Relaxed surfaces of MgCu3 (R3m)

Miller indices refer to the conventional cell with roughly a = 4.8 Å, c = 23.8 Å. A slab's termination, or an adsorbate's site, needn't be the most stable one. Unless it was free, the lattice is the bulk crystal's, which may come from another functional.

A (0001) slab (18 Cu and 6 Mg atoms), relaxed in r2SCAN with the first 8 atoms held:
24
Lattice="4.8607 0 0 -2.4304 4.2095 0 0 0 28.6974" pbc="T T F"
Mg 2.43 1.403 12.724
Cu 0 0 13.141
Cu 0 2.806 13.597
Cu 1.215 0.701 15.1
Cu 3.646 0.701 15.1
Cu 2.43 2.807 15.1
Mg 0 2.806 16.479
Cu 2.43 1.403 17.106
Cu 2.43 0.017 7.243
Cu 1.23 2.096 7.243
Cu 3.631 2.096 7.243
Mg 0 0 8.55
Cu 0 2.806 9.177
Mg 2.43 1.403 9.705
Cu 0 1.41 11.178
Cu -1.21 3.505 11.178
Cu 1.21 3.505 11.178
Mg 0 0 17.615
Cu -1.207 2.11 19.096
Cu 1.207 2.11 19.096
Cu 0 4.2 19.096
Mg 0 0 20.785
Cu 2.43 1.403 21.122
Cu 0 2.806 21.114

A (0001) slab (18 Cu and 6 Mg atoms), relaxed in r2SCAN with the first 8 atoms held:
24
Lattice="4.8607 0 0 -2.4304 4.2095 0 0 0 28.651" pbc="T T F"
Cu 0 0 11.541
Mg 0 2.806 12.056
Cu 1.211 0.699 13.551
Cu 3.65 0.699 13.551
Cu 2.43 2.811 13.551
Mg 0 2.806 15.1
Cu 2.43 1.403 15.517
Cu 0 0 15.973
Mg 0 0 7.235
Cu 0 2.806 7.559
Cu 2.43 1.403 8.224
Cu 0 1.406 9.534
Cu -1.212 3.506 9.534
Cu 1.212 3.506 9.534
Mg 2.43 1.403 10.981
Cu 2.43 0.001 17.473
Cu 1.216 2.104 17.473
Cu 3.645 2.104 17.473
Mg 0 0 18.818
Cu 0 2.806 19.455
Mg 2.43 1.403 20.083
Cu 0 1.383 21.376
Cu -1.232 3.518 21.376
Cu 1.232 3.518 21.376

A (10-11) slab (27 Cu and 9 Mg atoms), relaxed in r2SCAN with the first 12 atoms held:
36
Lattice="4.8607 0 0 -2.4304 8.0634 0 0 0 25.955" pbc="T T F"
Mg 2.43 7.938 11.305
Cu 1.219 2.592 11.54
Cu 3.642 2.592 11.54
Cu 0 6.58 11.545
Cu 2.43 5.099 11.807
Cu 2.43 0.735 12.578
Mg 0 4.484 13.341
Cu 2.43 2.957 13.606
Cu -1.216 6.946 13.618
Cu 1.216 6.946 13.618
Mg 0 1.486 13.87
Cu 2.43 5.139 14.65
Mg 0 7.198 7.191
Cu 1.241 2.018 7.479
Cu 3.62 2.018 7.479
Cu 2.43 5.618 7.452
Cu 0 4.358 8.011
Cu -2.43 8.062 8.256
Mg 2.43 3.743 9.315
Cu -1.217 6.239 9.446
Cu 1.217 6.239 9.446
Cu 0 2.189 9.489
Mg 2.43 0.75 9.703
Cu 0 4.423 10.558
Mg 2.43 0.626 15.422
Cu 1.214 3.308 15.682
Cu 3.646 3.308 15.682
Cu 2.43 7.336 15.675
Cu 0 5.826 15.874
Cu 0 1.486 16.768
Mg 2.43 5.213 17.441
Cu 0 3.718 17.717
Cu -1.191 7.711 17.706
Cu 1.191 7.711 17.706
Mg 2.43 2.165 18.009
Cu 0 5.863 18.556

A (01-12) slab (27 Cu and 9 Mg atoms), relaxed in r2SCAN with the first 12 atoms held:
36
Lattice="4.8607 0 0 0 8.4217 0 0 0 24.7603" pbc="T T F"
Cu 2.43 2.778 11.129
Mg 0 7.039 11.147
Cu 2.43 0.028 11.64
Cu 0 4.196 11.629
Mg 2.43 5.496 12.089
Mg 0 1.488 12.161
Cu 2.43 1.413 13.623
Cu 1.216 3.494 13.615
Cu 3.645 3.494 13.615
Cu 0 5.619 13.621
Cu 1.211 7.746 13.631
Cu 3.65 7.746 13.631
Mg 2.43 0.023 7.229
Cu 0 1.465 7.646
Cu 0 4.147 7.648
Cu 2.43 5.566 7.638
Mg 0 6.891 8.089
Mg 2.43 2.87 8.223
Cu 1.217 0.709 9.644
Cu 3.644 0.709 9.644
Cu 2.43 7.015 9.631
Cu 0 2.782 9.708
Cu 1.225 4.898 9.673
Cu 3.635 4.898 9.673
Cu 0 1.41 15.05
Mg 2.43 5.626 15.091
Cu 2.43 2.804 15.582
Cu 0 7.031 15.585
Mg 2.43 0.083 16.112
Mg 0 4.129 16.154
Cu 0 0.036 17.459
Cu 1.199 2.096 17.489
Cu 3.662 2.096 17.489
Cu 2.43 4.229 17.516
Cu 1.232 6.32 17.499
Cu 3.629 6.32 17.499

A (10-17) slab (72 Cu and 24 Mg atoms), relaxed in r2SCAN with the first 38 atoms held:
96
Lattice="9.7215 0 0 -2.4304 12.6303 0 0 0 24.9057" pbc="T T F"
Cu 1.216 2.096 10.488
Cu 3.645 2.096 10.488
Cu 6.076 2.096 10.488
Cu 8.506 2.096 10.488
Mg 0 4.6 10.739
Mg 4.861 4.6 10.739
Cu 2.43 6.085 11.134
Cu 7.291 6.085 11.134
Mg 0 7.5 11.616
Mg 4.861 7.5 11.616
Cu 2.43 3.733 11.811
Cu 7.291 3.733 11.811
Cu -1.211 10.078 11.778
Cu 1.211 10.078 11.778
Cu 3.65 10.078 11.778
Cu 6.072 10.078 11.778
Mg 0 0.057 11.895
Mg 4.861 0.057 11.895
Cu 2.43 1.41 12.453
Cu 7.291 1.41 12.453
Cu 0 2.788 12.981
Cu 4.861 2.788 12.981
Cu 1.215 5.37 13.135
Cu 3.646 5.37 13.135
Cu 6.076 5.37 13.135
Cu 8.507 5.37 13.135
Cu 0 11.709 13.097
Cu 4.861 11.709 13.097
Mg 2.43 7.874 13.385
Mg 7.291 7.874 13.385
Cu 0 9.358 13.78
Cu 4.861 9.358 13.78
Mg 2.43 10.773 14.262
Mg 7.291 10.773 14.262
Cu 1.211 0.721 14.425
Cu 3.65 0.721 14.425
Cu 6.072 0.721 14.425
Cu 8.51 0.721 14.425
Cu 0.003 8.062 7.411
Cu -1.195 11.329 7.887
Cu 1.195 11.317 7.881
Cu 3.662 11.345 7.9
Cu 6.056 11.356 7.906
Cu 4.863 5.129 8.048
Cu -0.001 5.209 7.954
Mg 2.434 1.189 8.148
Cu 2.287 9.02 8.135
Cu 7.436 9.027 8.137
Mg 7.286 1.191 8.173
Cu 4.859 2.827 8.51
Cu 0 2.889 8.52
Mg 2.421 4.271 8.864
Mg 7.3 4.272 8.865
Cu 0.015 0.488 9.079
Cu 4.843 0.463 9.094
Cu -1.226 6.885 9.111
Cu 1.23 6.881 9.111
Cu 3.658 6.889 9.109
Cu 6.068 6.892 9.103
Mg 4.863 9.382 9.228
Mg 0 9.551 9.459
Cu 2.45 10.816 9.859
Cu 7.271 10.832 9.86
Cu 4.867 12.115 10.421
Cu 0.001 12.194 10.445
Cu 2.445 8.426 10.535
Cu 7.278 8.43 10.531
Cu 0.012 6.996 14.43
Cu 4.845 7 14.435
Mg 2.432 3.287 14.492
Mg 7.292 3.278 14.498
Cu 0.013 4.597 15.02
Cu 4.848 4.612 15.023
Cu 7.295 5.902 15.248
Cu 2.426 5.979 15.445
Cu 1.242 8.597 15.773
Cu 3.617 8.608 15.771
Cu -0.049 2.325 15.867
Cu 4.914 2.344 15.853
Cu -1.226 8.467 15.895
Cu 6.08 8.474 15.899
Mg -0.01 11.127 16.062
Mg 4.869 11.148 16.064
Cu 2.433 12.608 16.419
Cu 7.288 12.562 16.407
Mg 2.431 1.474 16.893
Mg 7.289 1.541 16.915
Cu 1.27 4.04 16.946
Cu 7.289 10.248 16.945
Cu 2.426 10.311 16.939
Cu 3.594 4.044 16.952
Cu 6.115 4.296 16.995
Cu 8.462 4.28 16.987
Mg 0.263 6.509 17.067
Mg 4.583 6.518 17.078
Cu 7.28 6.737 17.379

A (11-26) slab (45 Cu and 15 Mg atoms), relaxed in r2SCAN with the first 18 atoms held:
60
Lattice="8.419 0 0 2.8063 9.31 0 0 0 24.7073" pbc="T T F"
Cu 4.21 2.513 10.521
Mg 5.613 7.213 10.548
Cu 8.419 3.795 11.306
Cu 9.827 8.488 11.329
Mg 4.21 4.972 12.026
Mg 2.806 0.5 12.138
Cu 2.105 3.161 12.342
Cu 6.314 3.161 12.342
Cu 5.613 0.855 12.356
Cu 7.016 5.506 12.353
Cu 3.506 7.856 12.362
Cu 7.715 7.852 12.369
Cu 8.419 1.244 12.594
Mg 9.822 5.945 12.621
Cu 4.21 2.526 13.378
Cu 5.617 7.219 13.402
Mg 8.419 3.703 14.098
Mg 9.822 8.541 14.211
Cu 8.438 6.234 7.368
Mg 4.259 7.559 7.942
Mg 2.813 2.976 8.109
Cu 2.1 5.706 8.228
Cu 6.34 5.701 8.249
Cu 7.023 8.017 8.219
Cu 4.924 1.126 8.343
Cu 0.498 1.239 8.276
Cu 5.777 3.309 8.287
Mg 9.753 8.492 8.369
Cu 8.419 3.869 8.719
Cu 2.748 0.433 9.132
Cu 4.23 5.018 9.184
Mg 8.435 6.304 10.022
Mg 7.002 1.734 10.127
Cu 3.481 9.106 10.237
Cu 1.413 2.106 10.3
Cu 2.122 4.426 10.282
Cu 6.314 4.44 10.294
Cu 2.835 6.761 10.28
Cu 7.667 9.117 10.296
Cu 2.101 1.909 14.432
Cu 6.362 1.888 14.409
Cu 2.789 4.243 14.44
Cu 3.498 6.575 14.42
Cu 7.718 6.564 14.421
Cu 4.22 8.902 14.424
Mg 5.599 4.666 14.662
Cu 7.031 9.291 14.713
Cu 9.826 5.967 15.533
Cu 8.479 1.227 15.594
Mg 4.278 2.417 16.209
Mg 5.619 7.263 16.261
Cu 2.75 8.045 16.342
Cu 2.288 0.594 16.418
Cu 6.314 0.585 16.415
Cu 8.38 7.694 16.399
Cu 7.048 2.969 16.464
Cu 3.527 5.336 16.498
Cu 7.707 5.287 16.47
Mg 1.372 3.433 16.748
Cu 5.59 4.639 17.328

A (11-20) slab (45 Cu and 15 Mg atoms), relaxed in r2SCAN:
60
Lattice="8.419 0 0 2.8063 7.9404 0 0 0 26.4799" pbc="T T F"
Cu 9.05 1.908 7.29
Cu 2.276 5.921 7.305
Mg 6.972 0.452 8.302
Mg 4.315 7.355 8.306
Cu 2.844 2.019 8.413
Cu 1.411 3.964 8.434
Cu 8.43 5.96 8.44
Cu 4.226 0.011 8.502
Mg 7.037 3.585 8.486
Cu 4.054 4.444 8.76
Cu 4.962 2.07 9.477
Cu 6.269 5.914 9.506
Cu 9.115 1.985 9.599
Cu 2.119 5.951 9.615
Cu 8.414 0.007 10.833
Mg 2.805 0.515 10.813
Cu 7.012 2.001 10.808
Cu 5.605 3.982 10.821
Cu 4.217 5.96 10.838
Mg 8.418 7.329 10.821
Mg 2.773 3.546 10.909
Cu 8.411 4.456 10.866
Cu 4.899 2 12.003
Cu 9.109 2.016 12.016
Cu 6.326 5.947 12.004
Cu 10.51 5.948 12.028
Cu 4.202 0.008 13.24
Mg 7.007 0.525 13.24
Cu 2.81 2.015 13.24
Mg 6.989 3.568 13.24
Cu 9.794 3.984 13.24
Cu 4.22 4.447 13.24
Cu 8.406 5.94 13.24
Mg 4.213 7.318 13.24
Cu 4.899 2 14.477
Cu 9.109 2.016 14.464
Cu 6.326 5.947 14.476
Cu 10.51 5.948 14.452
Cu 8.414 0.007 15.647
Mg 2.773 3.546 15.571
Cu 8.411 4.456 15.614
Cu 4.217 5.96 15.642
Mg 2.805 0.515 15.667
Cu 7.012 2.001 15.672
Cu 5.605 3.982 15.659
Mg 8.418 7.329 15.659
Cu 9.115 1.985 16.881
Cu 2.119 5.951 16.865
Cu 4.962 2.07 17.002
Cu 6.269 5.914 16.974
Cu 4.054 4.444 17.72
Cu 4.226 0.011 17.978
Mg 7.037 3.585 17.994
Cu 1.411 3.964 18.046
Cu 8.43 5.96 18.04
Cu 2.844 2.019 18.067
Mg 6.972 0.452 18.178
Mg 4.315 7.355 18.174
Cu 9.05 1.908 19.19
Cu 2.276 5.921 19.175

A (10-14) slab (27 Cu and 9 Mg atoms), relaxed in r2SCAN with the first 16 atoms held:
36
Lattice="4.8607 0 0 0 9.7238 0 0 0 24.6085" pbc="T T F"
Cu 1.211 1.239 10.574
Cu 3.65 1.239 10.574
Cu 1.215 6.064 10.597
Cu 3.646 6.064 10.597
Mg 2.43 3.718 11.396
Mg 2.43 8.405 11.52
Cu 0 0.002 12.304
Cu 0 2.45 12.287
Cu 0 4.869 12.301
Cu 0 7.278 12.316
Mg 2.43 1.232 13.153
Cu 2.43 6.051 13.184
Cu 1.219 3.669 14.011
Cu 3.642 3.669 14.011
Cu 1.216 8.494 14.035
Cu 3.645 8.494 14.035
Cu 1.179 3.656 7.266
Cu 3.682 3.656 7.266
Mg 0 1.398 8.098
Mg 0 5.916 8.117
Cu 2.43 2.431 8.869
Cu 2.43 4.888 8.863
Cu 2.43 7.328 8.897
Cu 2.43 9.692 8.903
Mg 0 8.521 9.685
Cu 0 3.663 9.873
Mg 0 6.058 14.732
Mg 0 1.093 15.04
Cu 2.43 2.369 15.703
Cu 2.43 7.274 15.675
Cu 2.43 4.807 15.782
Cu 2.43 9.703 15.78
Cu 0 8.187 16.23
Mg 0 3.716 16.621
Cu 1.167 6.147 17.303
Cu 3.693 6.147 17.303

A (01-18) slab (45 Cu and 15 Mg atoms), relaxed in r2SCAN with the first 24 atoms held:
60
Lattice="4.8607 0 0 0 13.7499 0 0 0 25.3454" pbc="T T F"
Mg 2.43 0.789 10.717
Mg 0 2.593 10.838
Cu 1.219 5.173 10.844
Cu 3.642 5.173 10.844
Cu 0 9.437 10.795
Cu 1.216 12.024 10.807
Cu 3.645 12.024 10.807
Mg 2.43 7.788 10.893
Cu 0 0.005 12.039
Cu 0 6.883 12.043
Cu 2.43 10.306 12.022
Cu 2.43 3.46 12.056
Mg 0 11.102 13.148
Cu 2.43 6.001 13.226
Cu 1.215 8.587 13.238
Cu 3.646 8.587 13.238
Cu 1.211 1.736 13.275
Cu 3.65 1.736 13.275
Mg 0 4.351 13.324
Mg 2.43 12.906 13.269
Cu 0 0.023 14.487
Cu 2.43 3.446 14.474
Cu 0 6.869 14.453
Cu 2.43 10.318 14.47
Cu 2.43 3.539 7.261
Cu 0 6.774 7.281
Cu 0 13.467 7.3
Cu 2.43 10.677 7.35
Cu 1.226 1.635 8.305
Cu 3.635 1.635 8.305
Mg 0 4.218 8.294
Mg 2.43 6.093 8.325
Cu 1.219 8.651 8.339
Cu 3.642 8.651 8.339
Mg 0 11.13 8.509
Cu 2.43 12.937 8.492
Cu 2.43 3.404 9.591
Cu 0 6.954 9.62
Cu 2.43 10.279 9.639
Cu 0 13.741 9.597
Mg 2.43 7.656 15.543
Cu 0 2.575 15.559
Mg 2.43 1.003 15.665
Cu 1.217 5.137 15.674
Cu 3.644 5.137 15.674
Mg 0 9.463 15.678
Cu 1.214 12.041 15.656
Cu 3.647 12.041 15.656
Cu 2.43 3.459 16.986
Cu 0 6.796 17.005
Cu 2.43 10.461 17.047
Cu 0 13.685 16.958
Cu 2.43 13.047 17.655
Mg 0 4.065 17.9
Cu 1.231 1.633 18.009
Cu 3.63 1.633 18.009
Cu 1.214 8.627 17.982
Cu 3.647 8.627 17.982
Mg 2.43 6.1 18.068
Mg 0 11.277 18.099

A (01-15) slab (36 Cu and 12 Mg atoms), relaxed in r2SCAN with the first 18 atoms held:
48
Lattice="4.8607 0 0 2.4304 10.5959 0 0 0 26.718" pbc="T T F"
Cu 2.43 4.45 11.089
Cu 3.65 9.779 11.121
Cu 6.072 9.779 11.121
Mg 2.43 7.267 11.707
Cu 4.861 1.123 11.896
Mg 4.861 5.483 12.003
Cu 1.215 3.056 12.667
Cu 3.646 3.056 12.667
Cu 4.861 8.39 12.693
Cu 2.43 0.536 13.249
Cu 2.43 5.023 13.469
Mg 2.43 9.549 13.723
Cu 4.861 1.663 14.244
Cu 3.642 6.992 14.275
Cu 6.08 6.992 14.275
Mg 4.861 4.48 14.861
Cu 4.861 8.932 15.05
Mg 2.43 2.696 15.157
Cu 2.429 10.524 7.289
Mg 4.859 4.361 7.634
Cu 1.22 1.954 8.016
Cu 3.64 1.956 8.021
Cu 4.858 7.301 7.984
Mg 4.86 10.07 8.46
Cu 2.428 3.855 8.756
Mg 2.428 8.271 8.845
Cu 4.861 0.563 9.546
Cu 3.642 5.833 9.5
Cu 6.075 5.832 9.501
Cu 4.858 3.274 10.212
Cu 4.86 7.82 10.309
Mg 2.43 1.713 10.592
Cu 1.219 0.263 15.81
Cu 3.643 0.264 15.811
Cu 2.431 5.592 15.857
Cu 2.428 8.416 16.355
Cu 4.863 2.204 16.635
Mg 4.861 6.848 16.714
Cu 1.217 4.176 17.426
Cu 3.649 4.177 17.425
Cu 4.862 9.575 17.467
Mg 2.432 1.728 18.045
Cu 2.433 6.069 18.267
Mg 2.432 10.436 18.33
Cu 3.654 8.013 18.812
Cu 6.071 8.012 18.81
Cu 4.864 2.715 18.939
Cu 4.863 5.743 18.97

A (02-21) slab (45 Cu and 15 Mg atoms), relaxed in r2SCAN with the first 20 atoms held:
60
Lattice="4.8607 0 0 -2.4304 15.9426 0 0 0 24.9371" pbc="T T F"
Cu 0 3.716 10.825
Mg 0 8.178 11.219
Cu 2.43 9.667 11.346
Cu 1.219 1.695 11.353
Cu 3.642 1.695 11.353
Mg 0 11.21 11.487
Cu 0 15.575 11.873
Cu 2.43 4.047 12.263
Cu 0 5.544 12.395
Cu -1.216 13.516 12.395
Cu 1.216 13.516 12.395
Mg 2.43 6.918 12.517
Cu 2.43 11.502 12.922
Mg 0 0.021 13.316
Cu 2.43 1.51 13.443
Cu -1.211 9.481 13.45
Cu 1.211 9.481 13.45
Mg 0 3.054 13.584
Cu 0 7.418 13.969
Cu 0 11.833 14.36
Cu 1.23 2.503 7.36
Cu 3.63 2.503 7.36
Cu 0 0.133 7.685
Cu 2.431 5.6 8.18
Cu -1.245 13.971 8.281
Cu 1.245 13.972 8.281
Cu 0 4.463 8.414
Mg -0.001 7.307 8.35
Cu 0.001 11.902 8.832
Mg 2.43 0.421 8.878
Cu -0.001 1.882 9.272
Cu -1.194 9.863 9.282
Cu 1.196 9.864 9.281
Mg 2.43 3.395 9.584
Cu 2.431 7.786 9.646
Cu 2.432 12.165 10.006
Cu 1.218 5.765 10.289
Cu 3.642 5.764 10.289
Cu 0 13.726 10.306
Mg 2.43 15.133 10.421
Cu 1.217 5.361 14.472
Cu 3.644 5.362 14.472
Cu 2.43 13.379 14.49
Mg 0 14.744 14.598
Cu 2.431 3.354 14.968
Mg 2.43 7.799 15.443
Cu 1.214 1.319 15.527
Cu 3.646 1.318 15.526
Cu 0 9.199 15.587
Mg 2.429 10.861 15.626
Cu 2.43 15.244 16.173
Cu -0.002 3.668 16.259
Cu 2.431 5.202 16.56
Cu -1.19 13.207 16.551
Cu 1.188 13.207 16.55
Mg 0 6.404 16.701
Cu -0.002 11.166 16.829
Mg -0.001 15.608 17.487
Cu 0 1.401 17.573
Mg 2.43 2.784 17.59

A (11-23) slab (45 Cu and 15 Mg atoms), relaxed in r2SCAN with the first 24 atoms held:
60
Lattice="8.419 0 0 -1.4032 8.304 0 0 0 25.4862" pbc="T T F"
Mg 4.21 4.863 10.583
Cu 7.016 5.461 10.766
Mg 1.403 5.953 10.917
Cu 2.105 3.188 11.341
Cu 6.314 3.188 11.342
Cu 5.617 7.383 11.354
Mg 2.806 0.56 11.808
Cu 5.613 0.959 11.93
Cu 0 1.395 12.063
Cu 4.21 2.833 12.503
Cu -0.704 7.028 12.512
Cu 3.506 7.026 12.52
Mg 0 4.151 12.907
Cu 2.806 4.75 13.09
Mg 5.613 5.242 13.241
Cu 2.105 2.477 13.666
Cu 6.314 2.477 13.665
Cu 1.408 6.671 13.678
Mg 5.613 8.153 14.132
Cu 1.403 0.248 14.254
Cu 4.21 0.684 14.387
Cu 0 2.121 14.827
Cu -0.704 6.314 14.844
Cu 3.506 6.317 14.836
Mg 2.872 1.915 7.385
Cu 5.821 2.335 7.434
Cu 0.534 0.258 7.909
Cu -0.04 2.729 7.911
Cu 4.944 0.224 7.98
Cu 4.262 4.146 8.001
Mg 0.079 5.653 8.219
Cu 2.875 6.132 8.451
Mg 5.561 6.632 8.491
Cu 2.061 3.924 8.943
Cu 6.438 4.01 8.945
Cu 1.367 8.003 8.929
Mg 6.983 1.231 9.604
Cu 1.453 1.649 9.644
Cu 4.202 2.093 9.869
Cu 0.022 3.558 10.241
Cu -0.711 7.704 10.156
Cu 3.473 7.721 10.195
Mg 4.21 3.419 15.218
Cu 7.006 4.043 15.439
Mg 1.404 4.52 15.524
Cu 2.161 1.734 15.969
Cu 6.281 1.75 15.981
Cu 5.624 5.961 16.031
Mg 1.434 7.401 16.431
Cu 6.992 8.27 16.54
Cu 4.217 7.81 16.566
Cu 3.509 5.467 17.107
Cu -0.689 5.647 17.175
Cu 4.227 1.368 17.261
Mg 0.039 2.816 17.555
Cu 2.788 3.245 17.739
Mg 5.563 3.793 17.863
Cu 1.805 0.899 18.111
Cu 1.39 5.151 18.136
Cu 6.632 1.013 18.154
